Relaxed crystal structures

Sr2Os3B5 (C2), relaxed in r2SCAN:
{"group": "C2", "cell": {"a": 10.841, "b": 4.087, "c": 7.984, "beta": 124.18}, "sites": [["Sr", "4c", 0.1636, 0, 0.7694], ["Os", "2a", 0, 0.7771, 0], ["Os", "4c", 0.1349, 0.5102, 0.4069], ["B", "2b", 0, 0.5017, 0.5], ["B", "4c", 0.0339, 0.2721, 0.1228], ["B", "4c", 0.1467, 0.9916, 0.3143]]}

SrAlB4 (P6/mmm), relaxed in r2SCAN:
{"group": "P6/mmm", "cell": {"a": 3.119, "c": 7.644}, "sites": [["Sr", "1a", 0, 0, 0], ["Al", "1b", 0, 0, 0.5], ["B", "4h", "1/3", "2/3", 0.2971]]}

SrPtB (P-6m2), relaxed in PBEsol:
{"group": "P-6m2", "cell": {"a": 3.699, "c": 4.716}, "sites": [["Sr", "1a", 0, 0, 0], ["Pt", "1d", "1/3", "2/3", 0.5], ["B", "1f", "2/3", "1/3", 0.5]]}

SrPd3B2 (P6/mmm), relaxed in r2SCAN:
{"group": "P6/mmm", "cell": {"a": 5.563, "c": 3.223}, "sites": [["Sr", "1a", 0, 0, 0], ["Pd", "3g", 0.5, 0, 0.5], ["B", "2c", "1/3", "2/3", 0]]}

SrPd3B2 (P6/mmm), relaxed in PBEsol:
{"group": "P6/mmm", "cell": {"a": 5.497, "c": 3.22}, "sites": [["Sr", "1a", 0, 0, 0], ["Pd", "3g", 0.5, 0, 0.5], ["B", "2c", "1/3", "2/3", 0]]}

SrYB4 (P6/mmm), relaxed in r2SCAN:
{"group": "P6/mmm", "cell": {"a": 3.321, "c": 8.248}, "sites": [["Sr", "1a", 0, 0, 0], ["Y", "1b", 0, 0, 0.5], ["B", "4h", "1/3", "2/3", 0.2704]]}
